Relaxed structures: amorphous SiO2/HfO2 with an oxide layer of 75% Yb and 25% La

Each slab has the added oxide between SiO2 below and HfO2 above. Learned potentials melted, quenched and relaxed it. DFT then relaxed only its middle, for up to 12 steps.

A slab (Hf24La2O108Si24Yb6), relaxed in r2SCAN:
164
Lattice="10.5 0 0 0 10.5 0 0 0 29" pbc="T T F"
O 0.076 7.246 5.133
O 2.615 6.814 5.309
O 3.907 4.44 5.713
O 7.717 6.801 5.662
O 5.443 2.107 5.8
O 1.752 9.341 5.775
O 6.523 4.466 5.851
Si 1.427 7.761 5.885
O 3.986 0.092 5.959
O 5.176 6.732 5.951
Si 3.738 6.014 6.141
Si 9.23 7.217 6.062
O 6.92 10.473 6.145
O 9.103 8.836 6.248
Si 5.208 3.607 6.277
Si 6.545 5.991 6.418
Si 5.449 0.635 6.479
Si 2.524 10.424 6.707
O 1.488 1.186 6.932
Si 8.323 10.082 6.916
O 9.348 0.839 7.118
O 10.342 3.313 7.146
O 9.539 5.99 7.106
O 1.266 7.563 7.501
Si 0.108 1.765 7.627
O 3.376 6.123 7.726
O 5.057 3.62 7.893
Si 10.142 4.735 7.927
O 5.37 0.556 8.098
O 6.45 5.825 8.069
O 2.964 9.984 8.225
O 7.96 9.428 8.342
O 1.083 5.178 8.537
Si 2.001 6.512 8.497
Si 5.653 4.68 8.956
Si 4.172 0.146 9.104
O 9.11 4.593 9.117
O 10.496 1.605 9.222
O 3.54 1.537 9.705
Si 7.815 8.741 9.787
O 2.17 7.143 9.942
O 6.796 3.977 9.966
O 4.514 5.168 9.988
O 6.428 7.874 10.074
O 9.078 7.788 10.198
Si 8.309 4.274 10.444
O 4.643 9.776 10.362
Si 0.011 2.152 10.723
O 1.464 2.904 10.858
O 7.354 9.879 10.908
Si 2.942 2.166 11.056
O 9.237 3.092 11.122
Si 5.891 9.065 11.114
Si 1.88 6.863 11.518
Si 4.188 4.864 11.57
O 8.407 5.481 11.568
Si 9.272 6.94 11.594
O 3.93 3.248 11.701
O 0.301 6.333 11.688
O 0.015 0.996 11.858
O 2.738 5.534 11.939
O 2.657 0.948 12.113
O 2.195 8.134 12.372
O 5.366 5.301 12.52
O 5.625 8.764 12.654
Si 1.239 1.012 12.938
O 8.826 7.74 12.875
La 0.033 4.347 13.739
O 1.292 2.438 13.758
O 7.864 2.991 13.827
Yb 6.77 4.846 13.925
O 1.187 10.384 14.041
Yb 7.325 8.714 14.071
La 3.34 8.964 14.123
O 7.225 0.304 14.533
Si 7.719 1.806 14.925
O 0.688 6.321 14.879
O 7.328 6.695 14.926
O 4.135 0.64 14.97
O 3.396 6.749 15.223
Yb 2.761 2.155 15.462
O 5.502 4.631 15.494
O 5.634 8.811 15.542
O 9.178 1.649 15.699
O 9.354 4.503 15.669
O 2.192 4.333 15.752
Si 2.056 6.009 15.763
O 6.432 2.135 15.946
Yb 0.223 10.334 15.948
Yb 9.234 6.66 16.032
O 9.068 8.88 16.05
Hf 5.61 0.186 16.212
O 2.086 9.213 16.184
Yb 5.365 6.722 16.285
O 1.066 1.877 16.89
O 3.934 2.593 17.186
Hf 9.664 3.083 17.169
Hf 5.885 3.739 17.281
O 1.764 6.422 17.309
O 6.947 5.632 17.451
O 7.417 0.186 17.664
O 4.204 10.437 17.694
O 4.196 5.034 17.821
O 7.782 3.157 17.871
Hf 2.458 3.858 17.969
O 0.475 4.373 18.027
O 4.326 7.759 17.979
O 0.399 9.879 18.043
O 9.595 7.17 18.116
Hf 2.67 8.967 18.051
Hf 8.736 9.178 18.168
O 7.292 8.093 18.875
O 9.607 2.086 18.965
O 5.713 2.538 19.052
Hf 0.599 6.168 19.137
Hf 7.612 6.222 19.249
Hf 0.706 0.984 19.271
Hf 4.19 1.214 19.27
Hf 7.482 1.447 19.259
O 2.318 2.323 19.277
Hf 3.95 6.364 19.329
O 2.144 7.586 19.463
O 2.373 5.04 19.709
O 2.477 10.322 19.689
O 9.33 5.289 19.828
O 5.798 5.489 19.825
O 9.161 10.305 19.797
O 5.855 0.175 19.857
O 0.586 1.13 21.41
O 4.076 1.129 21.41
O 7.582 1.125 21.408
O 0.589 6.377 21.391
O 4.072 6.377 21.393
O 7.582 6.371 21.389
O 0.584 3.848 21.603
O 4.084 3.848 21.603
O 7.584 3.843 21.594
O 0.587 9.101 21.593
O 4.082 9.102 21.593
O 7.584 9.098 21.587
Hf 2.334 4.965 21.882
Hf 5.835 4.959 21.877
Hf 9.334 4.958 21.877
Hf 2.334 10.221 21.891
Hf 5.834 10.215 21.886
Hf 9.335 10.215 21.886
Hf 0.584 2.378 22.998
Hf 4.084 2.378 22.997
Hf 7.584 2.376 22.994
Hf 0.586 7.625 22.978
Hf 4.082 7.626 22.979
Hf 7.584 7.624 22.973
O 5.832 6.331 23.344
O 9.335 6.328 23.345
O 2.333 1.083 23.373
O 5.834 1.08 23.363
O 9.334 1.078 23.366
O 2.334 3.527 23.416
O 5.837 3.525 23.416
O 9.33 3.523 23.415
O 2.333 6.332 23.357
O 2.334 8.775 23.41
O 5.836 8.771 23.405
O 9.333 8.768 23.403

A slab (Hf24La2O108Si24Yb6), relaxed in r2SCAN:
164
Lattice="10.5 0 0 0 10.5 0 0 0 29" pbc="T T F"
O 3.533 9.895 5.043
O 1.272 0.677 5.132
O 3.287 2.171 5.099
O 3.229 7.18 5.393
O 9.991 2.781 5.486
Si 2.821 0.724 5.646
O 2.45 4.68 5.61
O 9.232 0.253 5.835
O 5.011 3.895 5.787
Si 0.002 1.269 5.893
O 7.404 2.807 5.943
Si 3.462 3.5 6.006
Si 3.416 8.642 6.074
Si 2.376 6.126 6.304
Si 8.826 3.444 6.414
O 8.62 5.064 6.513
O 0.836 6.633 6.466
Si 6.089 3.212 6.79
O 1.993 8.897 6.87
O 4.726 8.61 7.007
O 7.237 9.408 6.961
Si 8.752 9.887 7.135
O 6.768 6.92 7.207
O 3.221 0.674 7.253
O 9.786 8.64 7.307
Si 0.744 7.982 7.396
O 0.48 1.343 7.453
O 5.498 1.942 7.613
O 3.233 3.182 7.605
Si 7.53 5.58 7.629
Si 6.188 8.374 7.625
O 6.457 4.384 7.842
O 3.021 6.167 7.819
O 9.069 2.975 7.956
Si 3.953 1.817 8.154
O 8.807 0.345 8.454
Si 9.789 1.639 8.513
O 1.042 7.506 8.924
O 8.37 5.767 9.019
O 6.006 8.565 9.21
Si 2.435 6.701 9.27
O 3.717 1.75 9.715
O 3.441 7.859 9.827
O 10.404 1.878 10.006
O 2.248 5.422 10.207
Si 4.956 8.056 10.35
Si 8.403 5.165 10.506
O 5.426 6.522 10.645
La 2.361 3.244 10.712
O 6.978 4.449 10.848
O 9.494 4.046 10.893
Si 9.802 2.525 11.43
O 8.543 6.433 11.541
Si 5.818 5.302 11.568
O 5.115 9.018 11.63
O 4.564 4.335 11.878
O 8.72 1.612 12.164
O 0.554 2.652 12.462
O 3.098 2.622 12.956
O 6.423 5.855 13.007
Si 7.905 6.584 13.015
Si 4.406 3.475 13.279
O 5.782 2.616 13.45
La 5.878 9.691 13.486
O 7.753 8.089 13.606
Yb 9.484 1.031 14.074
O 8.83 5.882 14.141
O 1.101 0.352 14.36
Yb 1.605 2.812 14.477
O 4.383 0.417 14.597
O 4.184 4.374 14.579
O 7.402 0.98 14.67
Si 6.599 2.358 14.82
O 0.847 4.976 14.811
O 1.085 7.924 14.751
O 9.954 2.785 15.214
Si 0.812 9.519 15.248
O 7.412 3.715 15.277
O 9.672 9.618 15.341
Si 1.088 6.448 15.514
O 5.214 7.169 15.526
Hf 9.285 4.637 15.645
Yb 8.586 7.822 15.63
Yb 5.598 5.112 15.906
O 5.65 2.356 16.188
O 2.63 2.209 16.315
Hf 4.174 0.896 16.404
O 10.182 6.446 16.399
O 6.862 9.112 16.364
O 7.6 6.035 16.468
O 2.358 6.304 16.483
Si 5.426 8.283 16.622
O 1.488 9.618 16.721
O 4.268 9.371 16.841
O 5.807 0.655 18.045
Yb 7.074 2.515 18.012
O 8.784 4.227 18.028
O 6.158 4.533 18.05
O 5.984 7.646 18.093
O 8.441 0.743 18.239
O 3.647 4.399 18.209
O 8.568 7.96 18.255
O 3.163 0.717 18.417
Yb 2.242 2.743 18.373
Hf 2.399 6.021 18.421
Hf 7.233 9.647 18.422
Hf 7.518 6.013 18.459
O 3.503 7.722 18.465
Hf 2.24 9.309 18.491
O 1.048 4.638 18.889
O 1.062 7.475 18.97
O 0.378 2.265 19.259
O 0.506 9.817 19.511
Hf 9.869 4.065 19.717
Hf 4.669 0.808 19.802
Hf 9.679 0.825 19.814
O 5.863 2.538 19.761
Hf 4.887 4.317 19.79
Hf 9.881 7.996 19.785
Hf 4.852 7.737 19.9
O 5.915 9.517 19.948
O 8.967 6.026 20.09
O 6.101 6.064 20.05
O 3.406 2.58 20.268
O 8.589 2.555 20.325
O 3.477 5.997 20.304
O 3.394 9.513 20.309
O 8.55 9.556 20.286
O 4.576 0.795 21.916
O 9.827 0.785 21.931
O 4.577 4.292 21.917
O 9.829 4.287 21.933
O 4.578 7.794 21.913
O 9.829 7.789 21.934
O 2.049 0.789 22.112
O 7.301 0.798 22.123
O 2.051 4.292 22.115
O 7.303 4.295 22.122
O 2.048 7.792 22.11
O 7.305 7.797 22.122
Hf 3.168 2.541 22.398
Hf 8.419 2.545 22.417
Hf 3.167 6.044 22.397
Hf 8.42 6.045 22.418
Hf 3.167 9.542 22.395
Hf 8.419 9.547 22.416
Hf 0.587 0.787 23.51
Hf 5.828 0.797 23.505
Hf 0.588 4.288 23.512
Hf 5.829 4.296 23.505
Hf 0.587 7.79 23.512
Hf 5.829 7.796 23.502
O 1.738 2.538 23.93
O 4.538 2.548 23.873
O 6.979 2.548 23.94
O 9.796 2.538 23.886
O 1.735 6.043 23.93
O 4.536 6.049 23.872
O 6.977 6.046 23.934
O 9.792 6.037 23.89
O 1.736 9.536 23.93
O 4.537 9.546 23.869
O 6.976 9.548 23.936
O 9.792 9.545 23.889

A slab (Hf24La2O108Si24Yb6), relaxed in r2SCAN:
164
Lattice="10.5 0 0 0 10.5 0 0 0 29" pbc="T T F"
O 6.418 1.572 5.237
O 4.098 6.416 5.238
O 6.151 4.342 5.263
O 1.29 6.825 5.282
O 8.534 3.008 5.41
O 9.166 7.465 5.382
O 7.341 9.453 5.543
O 0.769 2.7 5.809
Si 6.956 3.012 5.806
O 6.619 6.899 5.814
O 4.811 10.078 5.802
O 10.021 4.987 5.872
Si 5.498 5.743 5.87
Si 6.309 0.128 5.996
Si 10.364 6.546 6.012
Si 2.75 7.057 5.977
Si 7.791 7.989 6.097
Si 9.867 3.431 6.217
O 2.774 8.665 6.208
O 2.642 0.963 6.267
Si 3.431 10.082 6.63
Si 2.055 2.389 6.765
O 3.116 3.634 6.785
O 6.863 2.955 7.439
O 5.06 5.32 7.376
O 2.64 6.227 7.371
O 6.517 0.387 7.581
O 10.346 6.828 7.623
Si 3.524 4.917 7.729
O 8.091 8.083 7.704
O 9.66 3.035 7.792
O 3.594 10.123 8.237
O 1.585 2.335 8.323
Si 6.589 1.735 8.466
Si 9.029 7.041 8.543
O 8.13 5.674 8.717
Si 0.16 2.594 8.937
O 5.08 2.043 9.013
O 3.547 4.384 9.25
O 10.164 1.114 9.328
O 1.361 9.334 9.625
O 7.594 1.446 9.742
Si 2.994 9.653 9.707
Si 4.668 3.375 9.849
O 9.639 7.683 9.9
O 6.104 4.112 9.975
Si 7.081 5.464 10.08
O 0.204 3.618 10.166
O 5.989 6.704 10.157
O 3.803 8.314 10.165
Si 9.009 0.959 10.413
Si 0.114 8.82 10.56
O 3.224 0.354 10.8
O 9.293 9.919 10.877
Si 4.962 7.593 11.087
O 4.134 2.841 11.274
O 7.839 5.127 11.432
O 9.359 2.008 11.621
Si 0.215 3.031 11.698
Si 3.127 1.632 11.821
O 1.6 2.186 11.84
O 5.807 8.729 11.828
O 0.715 8.405 11.957
O 4.242 6.654 12.249
La 7.119 2.995 12.414
Yb 7.762 9.262 12.495
O 6.915 0.669 12.594
O 10.482 4.119 12.792
O 3.762 1.351 13.268
Si 3.478 7.114 13.63
O 1.888 6.74 13.69
Yb 5.143 10.072 13.658
O 3.435 8.714 13.775
O 9.424 8.924 13.755
O 1.43 0.059 13.864
Hf 0.89 8.626 13.947
O 9.832 1.734 14.379
O 6.92 8.877 14.411
O 7.134 3.184 14.588
La 0.361 5.242 14.688
Si 0.54 0.859 14.932
O 4.109 6.404 14.988
O 3.001 4.014 15.251
Yb 3.5 1.913 15.439
O 4.956 0.44 15.499
O 10.494 7.443 15.594
Hf 8.409 2.295 15.73
Hf 8.533 9.056 15.653
O 10.418 10.123 15.798
O 7.875 0.361 15.981
Si 3.383 5.366 16.031
O 1.482 1.524 16.135
O 9.802 3.757 16.061
O 1.996 5.855 16.781
Yb 5.945 0.079 17.31
O 4.444 5.238 17.299
O 7.217 8.64 17.261
O 4.463 2.197 17.449
O 7.153 2.288 17.45
O 1.742 8.988 17.519
O 7.067 5.327 17.609
O 4.54 8.908 17.593
O 9.751 1.81 17.679
Hf 0.542 7.303 17.749
O 9.662 8.882 17.676
Hf 0.452 0.044 17.815
Hf 0.262 3.605 17.848
Yb 5.792 7.158 17.825
O 10.033 5.482 17.881
Hf 5.913 3.728 18.051
O 2.071 3.486 18.637
O 2.031 0.492 18.945
Hf 3.223 8.947 19.023
O 7.294 0.156 19.12
Yb 3.085 5.458 19.145
Hf 3.396 1.911 19.159
Hf 8.336 1.853 19.206
Hf 8.404 5.508 19.181
O 1.94 7.208 19.19
Hf 8.312 8.866 19.186
O 7.237 7.169 19.422
O 7.268 3.662 19.538
O 9.818 0.131 19.595
O 4.5 0.217 19.578
O 9.78 3.602 19.58
O 4.57 3.686 19.615
O 4.481 7.168 19.555
O 9.757 7.241 19.591
O 3.371 1.931 21.246
O 8.621 1.931 21.249
O 3.371 5.433 21.246
O 8.621 5.432 21.248
O 3.372 8.931 21.245
O 8.621 8.929 21.247
O 0.648 1.928 21.448
O 5.9 1.93 21.444
O 0.649 5.428 21.446
O 5.9 5.429 21.443
O 0.65 8.929 21.445
O 5.899 8.931 21.442
Hf 4.788 0.181 21.73
Hf 10.038 0.176 21.733
Hf 4.788 3.681 21.729
Hf 10.037 3.678 21.734
Hf 4.787 7.18 21.728
Hf 10.037 7.178 21.733
Hf 2.124 1.928 22.833
Hf 7.374 1.929 22.833
Hf 2.125 5.427 22.833
Hf 7.374 5.429 22.833
Hf 2.126 8.927 22.832
Hf 7.373 8.929 22.832
O 3.421 0.18 23.202
O 8.67 0.179 23.206
O 3.42 3.68 23.201
O 8.669 3.681 23.207
O 3.421 7.18 23.204
O 8.67 7.18 23.208
O 0.979 0.177 23.258
O 6.228 0.181 23.255
O 0.979 3.678 23.261
O 6.229 3.681 23.257
O 0.981 7.178 23.258
O 6.229 7.181 23.255

A slab (Hf24La2O108Si24Yb6), relaxed in r2SCAN:
164
Lattice="10.5 0 0 0 10.5 0 0 0 29" pbc="T T F"
O 2.559 4.74 5.109
O 4.433 6.752 5.123
O 5.259 4.156 5.179
O 10.474 4.151 5.446
Si 4.066 5.213 5.557
O 2.59 8.597 5.556
O 5.133 9.379 5.619
O 5.955 1.586 5.664
O 10.284 9.016 5.834
O 7.864 3.404 5.857
Si 6.244 3.152 6.043
Si 4.122 8.143 5.962
Si 1.242 4.993 6.061
O 0.971 6.608 6.092
O 7.634 10.082 6.12
Si 6.064 0.06 6.277
Si 1.165 8.214 6.264
Si 9.262 3.897 6.521
Si 8.955 9.348 6.76
O 3.843 5.244 7.156
O 9.126 5.378 7.163
O 8.441 7.936 7.333
O 5.896 3.523 7.589
O 1.379 4.453 7.613
O 4.256 7.725 7.561
O 9.848 2.943 7.736
O 5.434 0.229 7.777
O 1.408 8.662 7.797
O 6.817 6.023 7.937
Si 8.358 6.497 8.013
O 9.446 10.3 7.974
Si 3.867 6.323 8.35
Si 0.545 3.571 8.71
Si 6.134 4.733 8.651
O 2.547 6.738 9.166
Si 2.114 8.32 9.212
Si 5.882 0.6 9.269
O 4.864 5.518 9.336
O 7.437 0.478 9.5
O 8.836 6.528 9.521
Si 8.98 10.417 9.527
O 1.202 2.455 9.644
O 3.278 9.292 9.659
O 6.842 3.919 9.834
O 0.189 4.754 9.795
O 4.853 1.188 10.248
O 8.94 9.009 10.347
O 9.909 0.845 10.441
O 0.991 8.444 10.364
Si 9.593 5.595 10.594
Si 0.71 1.712 11.042
Si 10.167 8.395 11.223
Si 7.189 3.932 11.438
O 8.685 4.574 11.356
Yb 3.719 10.267 11.374
O 5.641 9.275 11.536
O 2.003 0.982 11.633
O 9.998 6.803 11.686
O 7.304 2.492 12.097
O 6.143 4.986 12.155
O 0.004 2.436 12.304
O 10.306 9.286 12.558
Si 6.178 8.997 13.017
Yb 8.708 1.274 13.072
O 6.604 7.425 13.29
Si 6.627 5.804 13.487
O 7.284 10.072 13.549
O 8.136 5.227 13.682
O 2.251 9.589 13.728
O 3.224 7.182 13.754
O 4.803 9.344 13.976
Si 0.608 9.479 14.013
O 3.466 4.442 14.119
O 1.136 5.383 14.078
Yb 9.868 6.44 14.138
La 1.775 2.688 14.24
O 0.05 0.4 14.539
Si 2.655 5.805 14.461
Si 3.392 8.633 14.492
O 8.321 2.121 14.917
O 6.07 5.269 14.924
O 0.256 8.203 14.886
Hf 7.802 4.019 15.494
La 6.234 0.349 15.83
O 0.237 2.909 15.786
O 9.259 5.5 15.823
O 3.308 2.414 16.038
Yb 4.466 4.345 16.111
O 2.919 6.02 16.053
O 3.288 8.67 16.072
O 6.204 2.945 16.176
O 6.551 8.831 16.548
Yb 9.914 1.073 16.557
Yb 0.052 4.514 17.101
O 8.132 3.999 17.536
O 7.95 1.171 17.655
Hf 2.992 7.439 17.72
O 9.595 9.748 17.726
O 1.278 1.172 17.813
O 2.001 3.988 17.816
O 4.9 6.22 17.774
O 5.015 1.029 17.867
O 1.059 6.413 17.914
Hf 3.01 2.288 18.047
O 4.736 3.571 18.148
Hf 6.605 2.646 18.249
O 8.329 6.918 18.156
Hf 6.352 7.742 18.166
Hf 10.194 7.911 18.514
O 1.64 8.802 18.515
O 4.446 8.672 18.631
O 10.131 4.267 19.195
Hf 8.461 0.04 19.422
O 6.81 9.31 19.372
Hf 1.101 0.012 19.473
Hf 8.361 5.301 19.455
Hf 5.007 10.383 19.495
Hf 1.544 5.008 19.584
Hf 4.804 5.059 19.558
O 6.693 4.064 19.681
O 3.08 6.451 19.743
O 3.073 0.881 19.769
O 6.609 1.308 19.933
O 10.02 1.282 19.934
O 3.113 3.835 20.018
O 6.459 6.536 19.951
O 10.037 6.581 20.045
O 9.996 9.21 20.034
O 1.317 0.124 21.595
O 4.816 0.125 21.595
O 8.319 0.124 21.596
O 1.315 5.375 21.593
O 4.817 5.375 21.594
O 8.318 5.375 21.592
O 1.317 2.65 21.787
O 4.817 2.65 21.789
O 8.314 2.65 21.787
O 1.316 7.902 21.785
O 4.817 7.901 21.788
O 8.316 7.901 21.787
Hf 3.066 1.535 22.078
Hf 6.565 1.536 22.078
Hf 10.065 1.535 22.077
Hf 3.066 6.786 22.076
Hf 6.566 6.786 22.076
Hf 10.066 6.785 22.076
Hf 1.317 4.121 23.176
Hf 4.817 4.122 23.177
Hf 8.316 4.122 23.177
Hf 1.317 9.371 23.177
Hf 4.817 9.372 23.178
Hf 8.318 9.371 23.178
O 6.568 5.415 23.55
O 3.066 0.165 23.553
O 6.566 0.164 23.552
O 10.067 0.166 23.552
O 3.067 2.974 23.603
O 6.566 2.973 23.605
O 10.066 2.974 23.6
O 3.065 5.415 23.55
O 10.065 5.416 23.55
O 3.066 8.223 23.602
O 6.567 8.223 23.604
O 10.067 8.223 23.601

A slab (Hf24La2O108Si24Yb6), relaxed in r2SCAN:
164
Lattice="10.5 0 0 0 10.5 0 0 0 29" pbc="T T F"
O 8.712 0.802 5.152
O 3.571 0.845 5.319
O 0.924 1.578 5.267
O 3.072 6.178 5.308
O 9.361 3.34 5.394
O 2.744 3.464 5.408
O 8.337 8.736 5.593
O 6.132 10.405 5.55
Si 9.87 1.815 5.732
O 0.664 5.128 5.715
Si 2.43 1.911 5.836
O 8.807 6.131 5.803
O 4.128 8.732 5.778
Si 7.721 10.218 5.896
Si 2.249 4.91 5.956
Si 9.651 4.77 6.138
Si 4.583 10.281 6.077
Si 3.612 7.319 6.364
Si 8.448 7.494 6.634
O 4.711 6.505 7.242
O 9.931 1.533 7.335
O 7.008 7.413 7.328
O 2.352 7.602 7.374
O 2.51 1.845 7.463
O 7.852 10.403 7.508
O 2.392 4.998 7.581
O 4.439 0.126 7.68
O 9.295 4.494 7.71
O 9.434 7.773 7.912
O 7.606 2.42 8.004
O 6.715 4.896 8.092
Si 6.062 6.389 8.103
Si 8.604 1.15 8.189
Si 2.115 6.365 8.413
Si 3.667 1.329 8.482
Si 7.96 3.932 8.463
O 4.771 2.489 8.858
O 0.699 6.517 9.164
Si 9.856 7.372 9.403
O 5.973 6.86 9.643
O 2.937 0.554 9.668
O 9.094 0.771 9.664
O 3.115 6.53 9.691
O 8.223 3.979 10.092
O 9.891 8.76 10.217
O 8.906 6.434 10.294
Si 4.813 2.978 10.447
O 5.075 4.568 10.436
Si 9.747 10.265 10.757
O 3.238 2.849 10.928
Si 5.615 5.971 10.951
O 2.954 8.861 11.01
Si 2.437 10.376 11.009
O 0.816 0.107 11.14
Si 3.127 7.262 11.129
Si 8.423 5.188 11.191
O 5.905 2.185 11.309
O 6.954 5.658 11.844
O 4.546 6.829 11.809
O 8.947 0.1 12.113
O 1.938 6.803 12.119
O 2.978 0.645 12.335
Si 2.781 2.304 12.391
O 9.191 4.818 12.544
Yb 7.367 1.635 12.754
O 1.236 2.463 12.824
O 3.795 3.052 13.35
O 0.503 8.742 13.423
Yb 0.235 0.518 13.535
Si 1.465 7.466 13.524
O 9.125 2.232 13.838
Yb 0.165 3.935 14.056
Yb 7.595 5.114 14.32
O 6.384 3.317 14.369
O 0.774 6.264 14.37
O 6.81 0.521 14.459
O 2.709 7.774 14.572
O 7.358 7.223 14.743
Hf 4.518 3.411 15.067
O 2.051 4.083 15.226
O 9.668 10.393 15.219
O 1.87 0.371 15.284
O 4.344 5.491 15.27
La 9.41 8.018 15.297
O 9.31 4.864 15.439
O 4.922 9.281 15.36
Si 5.609 0.263 15.528
O 4.513 1.437 15.518
Yb 8.342 1.57 15.818
Hf 2.416 5.882 15.857
Hf 2.935 9.332 15.935
Yb 5.588 7.119 16.021
O 10.408 2.404 16.225
O 6.672 5.288 16.363
O 0.998 9.015 16.701
Hf 0.608 0.696 16.91
O 6.358 0.293 16.987
O 0.871 6.5 17.15
O 3.535 7.351 17.055
O 7.767 3.144 17.416
O 9.105 0.435 17.495
O 5.051 3.5 17.519
Si 6.524 4.258 17.549
La 10.444 4.401 17.466
O 8.906 7.334 17.686
O 3.667 10.097 17.708
O 2.452 4.58 17.768
O 5.869 7.162 18.259
O 2.057 1.759 18.37
Hf 0.472 8.049 18.367
O 0.619 10.201 18.84
Hf 5.703 0.002 18.866
Hf 3.473 3.393 18.869
O 6.933 4.857 19.029
Hf 3.94 7.095 19.03
Hf 7.704 7.165 19.184
O 7.206 9.168 19.205
O 2.186 8.209 19.29
Hf 2.607 10.444 19.346
Hf 8.886 10.447 19.34
O 7.118 1.324 19.447
Hf 8.139 3.146 19.484
O 9.504 4.797 19.644
O 4.301 1.397 19.713
O 9.63 1.805 19.838
O 4.175 5.161 19.751
O 9.548 8.488 19.836
O 4.537 8.916 19.821
O 3.082 3.37 21.42
O 8.337 3.388 21.419
O 3.088 6.859 21.426
O 8.34 6.888 21.418
O 3.081 10.383 21.429
O 8.334 10.377 21.427
O 0.359 3.381 21.621
O 5.611 3.379 21.607
O 0.367 6.882 21.618
O 5.613 6.876 21.609
O 0.36 10.379 21.634
O 5.606 10.38 21.623
Hf 4.49 1.631 21.909
Hf 9.747 1.631 21.912
Hf 4.491 5.126 21.904
Hf 9.747 5.134 21.905
Hf 4.498 8.625 21.907
Hf 9.747 8.629 21.916
Hf 1.831 3.377 23.008
Hf 7.075 3.383 23
Hf 1.83 6.873 23.01
Hf 7.081 6.879 23
Hf 1.832 10.377 23.017
Hf 7.078 10.381 23.008
O 0.68 1.632 23.442
O 3.121 1.63 23.386
O 5.928 1.636 23.433
O 8.367 1.637 23.374
O 0.677 5.132 23.438
O 3.12 5.117 23.38
O 5.926 5.13 23.429
O 8.367 5.138 23.37
O 0.682 8.623 23.447
O 3.122 8.621 23.374
O 5.931 8.627 23.431
O 8.37 8.63 23.383

A slab (Hf24La2O108Si24Yb6), relaxed in r2SCAN:
164
Lattice="10.5 0 0 0 10.5 0 0 0 29" pbc="T T F"
O 4.519 5.859 5.116
O 4.384 8.617 5.217
O 6.736 7.377 5.255
O 4.951 3.143 5.45
O 8.844 5.83 5.593
Si 5.155 7.275 5.638
O 5.227 0.574 5.652
O 8.979 3.137 5.792
O 2.621 10.382 5.904
O 0.638 4.596 6.049
Si 4.517 4.554 6.107
Si 4.161 9.939 6.124
Si 8.043 7.101 6.189
O 8.569 0.456 6.298
Si 9.541 4.578 6.308
O 9.036 8.365 6.251
O 1.422 2.11 6.359
Si 5.426 1.963 6.467
Si 8.461 1.982 6.814
O 3.075 4.313 6.8
Si 1.598 0.597 6.94
Si 1.624 3.633 6.914
O 6.899 2.22 7.033
Si 9.264 9.726 7.088
O 0.322 10.137 7.133
O 5.689 4.797 7.213
O 5.017 7.252 7.265
O 7.51 6.721 7.687
O 4.508 1.939 7.821
O 4.37 9.854 7.763
O 9.303 4.631 7.942
Si 6.006 6.187 7.986
O 9.339 2.092 8.195
O 2.257 0.732 8.418
O 1.1 3.578 8.467
Si 3.866 0.668 8.605
O 8.564 9.489 8.555
Si 10.008 3.449 8.827
O 5.64 6.037 9.514
Si 8.527 9.092 10.122
O 4.204 0.744 10.156
O 9.636 3.478 10.378
O 7.086 8.399 10.405
O 9.678 7.994 10.571
O 1.518 9.302 10.677
O 7.62 4.98 10.91
Si 6.067 5.462 10.936
O 7.218 2.312 11.25
O 8.636 10.324 11.177
La 1.984 0.976 11.32
Si 8.274 3.485 11.347
O 5.161 4.234 11.388
Si 0.502 8.431 11.488
Yb 5.362 1.473 11.928
Si 6.487 8.219 11.904
O 2.88 5.321 12.01
O 5.941 6.687 11.997
O 3.514 2.622 12.201
O 0.875 6.973 12.219
O 5.382 9.399 12.183
O 10.372 1.39 12.293
Si 3.911 4.159 12.477
Si 9.439 0.103 12.612
O 3.223 7.842 12.572
O 8.804 3.873 12.826
O 10.362 9.242 12.769
O 3.245 0.014 12.92
La 9.028 6.301 12.864
Si 2.329 6.535 12.925
O 7.574 8.348 13.077
Si 3.982 9.133 13.165
O 1.225 4.082 13.808
O 4.505 4.437 13.939
O 8.594 0.405 13.962
O 5.729 1.301 14.018
Yb 10.232 2.786 14.027
O 2.38 6.307 14.527
Yb 6.612 9.91 14.478
O 4.676 8.714 14.559
O 0.634 0.901 14.948
O 9.122 6.001 14.912
Yb 4.958 2.883 15.376
O 2.713 2.389 15.629
Yb 4.306 6.615 15.644
Hf 1.839 4.403 15.679
O 6.366 6.917 15.848
Si 1.871 1.028 16.032
O 6.887 3.983 16.042
O 10.466 3.492 16.091
Yb 9.401 0.605 16.285
Hf 7.821 5.779 16.312
O 2.915 10.297 16.253
O 3.756 4.623 16.443
O 7.357 10.124 16.357
O 1.141 5.559 17.289
O 0.931 1.047 17.408
O 5.17 2.518 17.543
O 3.47 7.136 17.506
O 9.494 9.513 17.626
O 8.59 2.056 17.677
O 8.396 7.215 17.688
Hf 3.386 9.242 17.917
Hf 6.917 3.331 18.037
Hf 7.3 8.937 17.971
O 1.917 3.268 18.083
Hf 10.493 3.942 18.106
O 5.339 8.649 18.113
O 8.499 4.766 18.153
O 1.419 8.563 18.192
Hf 3.854 3.848 18.439
O 5.729 5.01 18.593
Si 0.07 9.239 18.792
Hf 1.793 6.617 19.038
O 3.048 0.154 19.145
Hf 4.991 6.85 19.336
Hf 1.756 1.548 19.405
O 7.533 10.231 19.36
O 0.093 5.467 19.521
O 3.344 5.473 19.497
Hf 8.777 6.388 19.486
Hf 8.711 1.239 19.57
O 0.085 0.078 19.701
O 10.373 2.676 19.773
O 6.959 7.476 19.789
O 10.122 7.981 19.772
O 7.229 2.661 19.877
O 3.373 7.981 19.864
O 3.374 2.691 19.965
O 1.671 1.468 21.544
O 5.164 1.466 21.546
O 8.658 1.466 21.546
O 1.668 6.724 21.52
O 5.161 6.72 21.524
O 8.66 6.721 21.52
O 1.668 3.995 21.729
O 5.163 3.992 21.74
O 8.664 3.992 21.735
O 5.173 9.249 21.721
O 8.668 9.25 21.718
O 1.67 9.251 21.718
Hf 3.415 2.877 22.032
Hf 6.913 2.878 22.033
Hf 10.416 2.88 22.027
Hf 3.42 8.132 21.999
Hf 6.918 8.131 22.002
Hf 10.419 8.135 21.998
Hf 1.671 0.21 23.122
Hf 5.171 0.21 23.125
Hf 8.668 0.21 23.123
Hf 1.667 5.473 23.108
Hf 5.164 5.473 23.116
Hf 8.665 5.472 23.11
O 3.417 1.504 23.506
O 6.913 1.507 23.507
O 10.418 1.506 23.497
O 10.418 4.325 23.544
O 3.413 6.764 23.477
O 6.913 6.765 23.478
O 10.415 6.764 23.47
O 3.421 9.561 23.536
O 6.922 9.562 23.541
O 10.42 9.562 23.536
O 3.412 4.322 23.552
O 6.916 4.325 23.55
